Relaxed structures from a DFT study of these cases:
- trimethylaluminium adsorbed on bare Co(0001)
- the reaction AlMe3 → AlMe2* + Me* (AlMe3 = trimethylaluminium) on bare Co(0001)

They can include metastable forms and reference structures, such as a clean host or a free molecule. Learned potentials proposed many of the starting structures, and made any amorphous part.

A slab (AlC3Co64H9, net moment 114.4 μB), relaxed in r2SCAN+rVV10 with the first 32 atoms held:
77
Lattice="9.8533 0 0 -4.9267 8.5332 0 0 0 25" pbc="T T F"
Co 0 1.422 6
Co 2.463 1.422 6
Co 4.927 1.422 6
Co 7.39 1.422 6
Co -1.232 3.556 6
Co 1.232 3.556 6
Co 3.695 3.556 6
Co 6.158 3.556 6
Co -2.463 5.689 6
Co 0 5.689 6
Co 2.463 5.689 6
Co 4.927 5.689 6
Co -3.695 7.822 6
Co -1.232 7.822 6
Co 1.232 7.822 6
Co 3.695 7.822 6
Co 1.232 0.711 8.001
Co 3.695 0.711 8.001
Co 6.158 0.711 8.001
Co 8.622 0.711 8.001
Co 0 2.844 8.001
Co 2.463 2.844 8.001
Co 4.927 2.844 8.001
Co 7.39 2.844 8.001
Co -1.232 4.978 8.001
Co 1.232 4.978 8.001
Co 3.695 4.978 8.001
Co 6.158 4.978 8.001
Co -2.463 7.111 8.001
Co 0 7.111 8.001
Co 2.463 7.111 8.001
Co 4.927 7.111 8.001
Co 1.234 7.828 10.048
Co 3.697 7.826 10.046
Co 0.018 1.429 10.078
Co 2.464 1.425 10.093
Co 4.912 1.415 10.065
Co 7.389 1.424 10.056
Co -1.226 3.549 10.071
Co 3.691 3.55 10.059
Co 1.23 3.553 10.073
Co 6.163 3.556 10.055
Co -2.46 5.698 10.062
Co 0.004 5.684 10.065
Co 2.456 5.677 10.063
Co 4.931 5.689 10.05
Co -3.691 7.819 10.082
Co -1.235 7.819 10.082
Co 1.231 0.669 12.039
Co 6.14 0.719 12.001
Co 8.639 0.724 11.993
Co -0.004 2.833 12.048
Co 4.928 2.832 11.969
Co 7.39 2.819 12.004
Co 2.474 2.88 12.029
Co -1.257 4.989 11.957
Co 1.229 4.99 12.048
Co 3.717 4.995 11.964
Co 6.157 4.972 11.971
Co -2.454 7.118 12.043
Co 0.054 7.107 11.978
Co 2.463 7.094 11.991
Co 4.869 7.109 11.992
Co 3.687 0.707 12.053
C 1.239 3.562 13.679
C -2.46 8.531 13.675
Al 2.481 8.522 13.929
H 1.58 0.496 14.111
H 3.355 0.5 14.11
H 0.362 3.04 14.107
H 2.136 3.063 14.096
H 1.234 4.577 14.118
H -2.454 7.501 14.088
C 2.455 8.514 15.877
H 6.385 0.227 16.253
H 8.082 0.714 16.283
H 2.73 7.532 16.269

A slab (AlC3Co64H9, net moment 114.6 μB), relaxed in r2SCAN+rVV10 with the first 32 atoms held:
77
Lattice="9.8533 0 0 -4.9267 8.5332 0 0 0 25" pbc="T T F"
Co 0 1.422 6
Co 2.463 1.422 6
Co 4.927 1.422 6
Co 7.39 1.422 6
Co -1.232 3.556 6
Co 1.232 3.556 6
Co 3.695 3.556 6
Co 6.158 3.556 6
Co -2.463 5.689 6
Co 0 5.689 6
Co 2.463 5.689 6
Co 4.927 5.689 6
Co -3.695 7.822 6
Co -1.232 7.822 6
Co 1.232 7.822 6
Co 3.695 7.822 6
Co 1.232 0.711 8.001
Co 3.695 0.711 8.001
Co 6.158 0.711 8.001
Co 8.622 0.711 8.001
Co 0 2.844 8.001
Co 2.463 2.844 8.001
Co 4.927 2.844 8.001
Co 7.39 2.844 8.001
Co -1.232 4.978 8.001
Co 1.232 4.978 8.001
Co 3.695 4.978 8.001
Co 6.158 4.978 8.001
Co -2.463 7.111 8.001
Co 0 7.111 8.001
Co 2.463 7.111 8.001
Co 4.927 7.111 8.001
Co 2.46 1.423 10.046
Co 4.903 5.702 10.018
Co -0.009 1.424 10.062
Co 4.93 1.421 10.074
Co 7.391 1.427 10.101
Co 6.17 3.529 10.055
Co -1.249 3.565 10.112
Co 1.225 3.562 10.062
Co 3.7 3.552 10.06
Co -2.436 5.69 10.055
Co -0.004 5.685 10.101
Co 2.449 5.683 10.055
Co -3.69 7.819 10.06
Co -1.23 7.819 10.074
Co 1.214 7.832 10.07
Co 3.694 7.837 10.056
Co 6.115 5.001 11.88
Co 2.485 7.098 11.927
Co 1.239 0.708 11.968
Co 3.701 0.707 11.97
Co 6.157 0.71 12.047
Co 8.631 0.706 12.041
Co 0.013 2.837 11.967
Co 2.469 2.838 11.967
Co 4.918 2.866 12
Co 1.241 4.972 12.04
Co 3.708 4.977 11.977
Co -2.487 7.106 12.001
Co 0 7.113 12.047
Co 4.934 7.099 11.978
Co 7.383 2.859 12.149
Co -1.243 4.979 12.148
C 7.419 1.231 13.713
C 0.187 5.761 13.716
Al 6.798 4.632 13.956
H 1.141 5.299 14.049
H 8.3 0.643 14.051
H 6.528 0.693 14.095
H 0.205 6.804 14.091
H 7.473 2.168 14.288
H -0.59 5.248 14.302
C 6.87 4.591 15.903
H -2.135 4.012 16.276
H 5.957 4.149 16.309
H -2.898 5.604 16.304

A slab (AlC3Co64H9, net moment 114.3 μB), relaxed in r2SCAN+rVV10 with the first 32 atoms held:
77
Lattice="9.8533 0 0 -4.9267 8.5332 0 0 0 25" pbc="T T F"
Co 0 1.422 6
Co 2.463 1.422 6
Co 4.927 1.422 6
Co 7.39 1.422 6
Co -1.232 3.556 6
Co 1.232 3.556 6
Co 3.695 3.556 6
Co 6.158 3.556 6
Co -2.463 5.689 6
Co 0 5.689 6
Co 2.463 5.689 6
Co 4.927 5.689 6
Co -3.695 7.822 6
Co -1.232 7.822 6
Co 1.232 7.822 6
Co 3.695 7.822 6
Co 1.232 0.711 8.001
Co 3.695 0.711 8.001
Co 6.158 0.711 8.001
Co 8.622 0.711 8.001
Co 0 2.844 8.001
Co 2.463 2.844 8.001
Co 4.927 2.844 8.001
Co 7.39 2.844 8.001
Co -1.232 4.978 8.001
Co 1.232 4.978 8.001
Co 3.695 4.978 8.001
Co 6.158 4.978 8.001
Co -2.463 7.111 8.001
Co 0 7.111 8.001
Co 2.463 7.111 8.001
Co 4.927 7.111 8.001
Co 4.923 1.426 10.05
Co -1.237 3.555 10.046
Co -0.002 5.684 10.043
Co 4.924 5.686 10.044
Co 3.687 7.829 10.043
Co 0.004 1.412 10.062
Co 2.455 1.432 10.091
Co 7.392 1.426 10.062
Co 1.241 3.553 10.072
Co 3.682 3.553 10.073
Co 6.157 3.564 10.058
Co -2.474 5.713 10.088
Co 2.464 5.694 10.057
Co -3.676 7.839 10.106
Co -1.25 7.812 10.079
Co 1.229 7.826 10.051
Co 3.725 0.694 11.96
Co 6.161 0.714 11.978
Co 8.624 0.693 11.981
Co 4.931 2.849 11.978
Co 7.381 2.841 11.984
Co -0.026 2.852 11.956
Co -1.227 4.962 11.957
Co 1.235 4.993 11.967
Co 3.697 4.979 11.982
Co 6.132 4.981 11.985
Co 0.026 7.109 11.956
Co 2.478 7.113 11.98
Co 4.909 7.112 11.962
Co 1.224 0.769 12.099
Co 2.456 2.839 12.067
Co -2.453 7.09 12.141
C 1.695 1.754 13.901
H 2.351 2.683 13.891
H -1.391 6.51 14.002
Al -3.866 7.905 14.103
H 0.794 2.108 14.412
H 2.286 1.188 14.644
C -2.172 6.961 14.637
H -2.552 6.135 15.248
H -1.633 7.662 15.287
H 8.904 0.32 15.404
C 4.755 8.113 15.606
H 4.252 7.163 15.809
H -4.572 8.409 16.519

A slab (AlC3Co64H9, net moment 114.6 μB), relaxed in r2SCAN+rVV10 with the first 32 atoms held:
77
Lattice="9.8533 0 0 -4.9267 8.5332 0 0 0 25" pbc="T T F"
Co 0 1.422 6
Co 2.463 1.422 6
Co 4.927 1.422 6
Co 7.39 1.422 6
Co -1.232 3.556 6
Co 1.232 3.556 6
Co 3.695 3.556 6
Co 6.158 3.556 6
Co -2.463 5.689 6
Co 0 5.689 6
Co 2.463 5.689 6
Co 4.927 5.689 6
Co -3.695 7.822 6
Co -1.232 7.822 6
Co 1.232 7.822 6
Co 3.695 7.822 6
Co 1.232 0.711 8.001
Co 3.695 0.711 8.001
Co 6.158 0.711 8.001
Co 8.622 0.711 8.001
Co 0 2.844 8.001
Co 2.463 2.844 8.001
Co 4.927 2.844 8.001
Co 7.39 2.844 8.001
Co -1.232 4.978 8.001
Co 1.232 4.978 8.001
Co 3.695 4.978 8.001
Co 6.158 4.978 8.001
Co -2.463 7.111 8.001
Co 0 7.111 8.001
Co 2.463 7.111 8.001
Co 4.927 7.111 8.001
Co 4.92 1.422 10.049
Co 7.388 1.421 10.049
Co 6.154 3.558 10.043
Co -2.469 5.691 10.041
Co 4.922 5.692 10.044
Co -1.233 7.827 10.049
Co 3.689 7.827 10.05
Co 0.015 1.434 10.12
Co 2.441 1.43 10.108
Co -1.222 3.549 10.071
Co 1.223 3.541 10.107
Co 3.681 3.553 10.061
Co -0.001 5.692 10.05
Co 2.455 5.69 10.05
Co -3.7 7.842 10.074
Co 1.228 7.825 10.054
Co 3.71 0.703 11.974
Co 6.153 0.707 11.975
Co 8.599 0.701 11.976
Co 4.941 2.843 11.955
Co 7.363 2.84 11.957
Co -1.242 5.003 11.956
Co 1.228 4.999 11.977
Co 3.697 4.997 11.957
Co 6.154 4.98 11.968
Co -2.45 7.096 11.955
Co 0.003 7.117 11.975
Co 2.455 7.113 11.976
Co 4.906 7.095 11.959
Co 1.232 0.656 12.117
Co -0.054 2.876 12.104
Co 2.506 2.873 12.061
H -1.247 3.482 13.926
H -3.679 7.858 13.901
Al 1.243 2.159 14.121
H 3.672 3.474 14.059
C 1.227 0.2 14.579
C -0.468 3.09 14.606
C 2.881 3.121 14.739
H 0.32 0.048 15.174
H 2.113 0.061 15.208
H -1.008 2.377 15.239
H -0.17 3.962 15.199
H 2.556 4.014 15.284
H 3.395 2.44 15.427

A slab (AlC3Co64H9, net moment 114.5 μB), relaxed in r2SCAN+rVV10 with the first 32 atoms held:
77
Lattice="9.8533 0 0 -4.9267 8.5332 0 0 0 25" pbc="T T F"
Co 0 1.422 6
Co 2.463 1.422 6
Co 4.927 1.422 6
Co 7.39 1.422 6
Co -1.232 3.556 6
Co 1.232 3.556 6
Co 3.695 3.556 6
Co 6.158 3.556 6
Co -2.463 5.689 6
Co 0 5.689 6
Co 2.463 5.689 6
Co 4.927 5.689 6
Co -3.695 7.822 6
Co -1.232 7.822 6
Co 1.232 7.822 6
Co 3.695 7.822 6
Co 1.232 0.711 8.001
Co 3.695 0.711 8.001
Co 6.158 0.711 8.001
Co 8.622 0.711 8.001
Co 0 2.844 8.001
Co 2.463 2.844 8.001
Co 4.927 2.844 8.001
Co 7.39 2.844 8.001
Co -1.232 4.978 8.001
Co 1.232 4.978 8.001
Co 3.695 4.978 8.001
Co 6.158 4.978 8.001
Co -2.463 7.111 8.001
Co 0 7.111 8.001
Co 2.463 7.111 8.001
Co 4.927 7.111 8.001
Co 2.465 1.429 10.044
Co 2.462 5.688 10.047
Co -3.7 7.818 10.043
Co 1.227 7.818 10.044
Co -0.027 1.438 10.107
Co 4.922 1.426 10.052
Co 7.4 1.413 10.08
Co 1.22 3.546 10.064
Co -1.229 3.566 10.092
Co 3.686 3.559 10.063
Co 6.155 3.558 10.05
Co -2.457 5.686 10.073
Co -0.016 5.686 10.071
Co 4.921 5.696 10.059
Co -1.238 7.827 10.057
Co 3.698 7.845 10.088
Co 1.246 0.712 11.96
Co 3.676 0.713 11.98
Co 6.127 0.709 11.958
Co 2.453 2.827 11.983
Co 4.919 2.847 11.978
Co 7.358 2.827 11.965
Co 1.252 4.985 11.956
Co 3.698 4.973 11.984
Co 6.149 4.982 11.977
Co -2.47 7.113 11.98
Co -0.006 7.124 11.968
Co 2.453 7.094 11.96
Co 4.947 7.115 11.985
Co 8.606 0.687 12.137
Co 0.002 2.896 12.106
Co -1.228 4.974 12.066
C -0.532 3.871 13.899
H -1.138 4.833 13.891
H 7.536 0.112 14.027
Al 0.171 1.471 14.106
H 0.365 4.177 14.447
H -1.17 3.304 14.598
C 8.339 0.527 14.657
H 3.792 8.209 15.234
H 7.832 1.218 15.341
H 2.191 2.443 15.375
C 1.406 1.717 15.601
H 1.9 0.769 15.833
H 0.883 2.046 16.505

A slab (AlC3Co64H9, net moment 114.6 μB), relaxed in r2SCAN+rVV10 with the first 32 atoms held:
77
Lattice="9.8533 0 0 -4.9267 8.5332 0 0 0 25" pbc="T T F"
Co 0 1.422 6
Co 2.463 1.422 6
Co 4.927 1.422 6
Co 7.39 1.422 6
Co -1.232 3.556 6
Co 1.232 3.556 6
Co 3.695 3.556 6
Co 6.158 3.556 6
Co -2.463 5.689 6
Co 0 5.689 6
Co 2.463 5.689 6
Co 4.927 5.689 6
Co -3.695 7.822 6
Co -1.232 7.822 6
Co 1.232 7.822 6
Co 3.695 7.822 6
Co 1.232 0.711 8.001
Co 3.695 0.711 8.001
Co 6.158 0.711 8.001
Co 8.622 0.711 8.001
Co 0 2.844 8.001
Co 2.463 2.844 8.001
Co 4.927 2.844 8.001
Co 7.39 2.844 8.001
Co -1.232 4.978 8.001
Co 1.232 4.978 8.001
Co 3.695 4.978 8.001
Co 6.158 4.978 8.001
Co -2.463 7.111 8.001
Co 0 7.111 8.001
Co 2.463 7.111 8.001
Co 4.927 7.111 8.001
Co 3.69 3.548 10.042
Co 4.93 5.688 10.038
Co -0.003 1.423 10.054
Co 2.467 1.423 10.075
Co 4.916 1.416 10.065
Co 7.387 1.427 10.051
Co -1.234 3.559 10.056
Co 1.23 3.562 10.058
Co 6.159 3.56 10.06
Co -2.468 5.698 10.075
Co -0.006 5.695 10.067
Co 2.462 5.711 10.078
Co -3.683 7.828 10.055
Co -1.232 7.826 10.077
Co 1.239 7.807 10.106
Co 3.675 7.816 10.079
Co 1.202 0.72 11.971
Co 6.172 0.741 11.957
Co 8.635 0.709 11.982
Co 7.379 2.849 11.981
Co 0.006 2.853 11.982
Co 2.469 2.856 11.984
Co 4.916 2.853 11.974
Co -1.237 4.952 11.969
Co 1.241 4.979 11.989
Co 3.701 4.961 11.959
Co 6.135 4.989 11.998
Co -2.487 7.11 12.048
Co -0.019 7.101 12.03
Co 4.947 7.108 11.958
Co 3.691 0.721 12.053
Co 2.462 7.122 12.16
C -1.257 7.808 13.67
H 3.684 0.296 14.102
Al 3.866 6.232 14.077
H -2.153 7.316 14.096
H -0.392 7.278 14.107
H 1.708 8.016 14.149
C 2.386 7.404 14.758
H 5.687 4.782 15.199
H 1.76 6.775 15.4
H 2.933 8.12 15.384
C 4.91 5.465 15.548
H 5.389 6.261 16.129
H 4.258 4.913 16.233
